Relaxed crystal structures

NaSnTeI (P4/mmm), relaxed in r2SCAN+rVV10:
{"group": "P4/mmm", "cell": {"a": 4.489, "c": 32.121}, "sites": [["Sn", "1a", 0, 0, 0], ["Te", "2g", 0, 0, 0.0989], ["Sn", "2g", 0, 0, 0.1932], ["I", "2g", 0, 0, 0.3006], ["Na", "2g", 0, 0, 0.4005], ["I", "1b", 0, 0, 0.5], ["Te", "1c", 0.5, 0.5, 0], ["Sn", "2h", 0.5, 0.5, 0.1004], ["Te", "2h", 0.5, 0.5, 0.1971], ["Na", "2h", 0.5, 0.5, 0.2996], ["I", "2h", 0.5, 0.5, 0.4], ["Na", "1d", 0.5, 0.5, 0.5]]}

LiSnTeI (P4/mmm), relaxed in r2SCAN+rVV10:
{"group": "P4/mmm", "cell": {"a": 4.428, "c": 30.579}, "sites": [["Sn", "1a", 0, 0, 0], ["Te", "2g", 0, 0, 0.1035], ["Sn", "2g", 0, 0, 0.2032], ["I", "2g", 0, 0, 0.3117], ["Li", "2g", 0, 0, 0.4061], ["I", "1b", 0, 0, 0.5], ["Te", "1c", 0.5, 0.5, 0], ["Sn", "2h", 0.5, 0.5, 0.1055], ["Te", "2h", 0.5, 0.5, 0.2088], ["Li", "2h", 0.5, 0.5, 0.3091], ["I", "2h", 0.5, 0.5, 0.4051], ["Li", "1d", 0.5, 0.5, 0.5]]}

LiSnTeI (P3m1), relaxed in r2SCAN+rVV10:
{"group": "P3m1", "cell": {"a": 4.481, "c": 37.052}, "sites": [["Te", "1a", 0, 0, 0], ["Sn", "1c", "2/3", "1/3", 0.0474], ["Te", "1b", "1/3", "2/3", 0.1002], ["Sn", "1a", 0, 0, 0.1461], ["Te", "1c", "2/3", "1/3", 0.1993], ["Sn", "1b", "1/3", "2/3", 0.2452], ["Te", "1a", 0, 0, 0.2984], ["Sn", "1c", "2/3", "1/3", 0.3445], ["Te", "1b", "1/3", "2/3", 0.3982], ["Sn", "1a", 0, 0, 0.4444], ["I", "1c", "2/3", "1/3", 0.4992], ["Li", "1c", "2/3", "1/3", 0.5734], ["I", "1a", 0, 0, 0.5981], ["Li", "1a", 0, 0, 0.6722], ["I", "1b", "1/3", "2/3", 0.6972], ["Li", "1b", "1/3", "2/3", 0.7712], ["I", "1a", 0, 0, 0.7964], ["Li", "1a", 0, 0, 0.8705], ["I", "1b", "1/3", "2/3", 0.8954], ["Li", "1b", "1/3", "2/3", 0.9688]]}

LiSnTeI (P4/nmm), relaxed in r2SCAN+rVV10:
{"group": "P4/nmm", "origin": 2, "cell": {"a": 4.428, "c": 24.538}, "sites": [["Te", "2c", 0.25, 0.25, 0.8037], ["Sn", "2c", 0.25, 0.25, 0.9298], ["Te", "2c", 0.25, 0.25, 0.064], ["Sn", "2c", 0.25, 0.25, 0.1874], ["I", "2c", 0.25, 0.25, 0.3241], ["Li", "2c", 0.25, 0.25, 0.4419], ["I", "2c", 0.25, 0.25, 0.5593], ["Li", "2c", 0.25, 0.25, 0.6782]]}
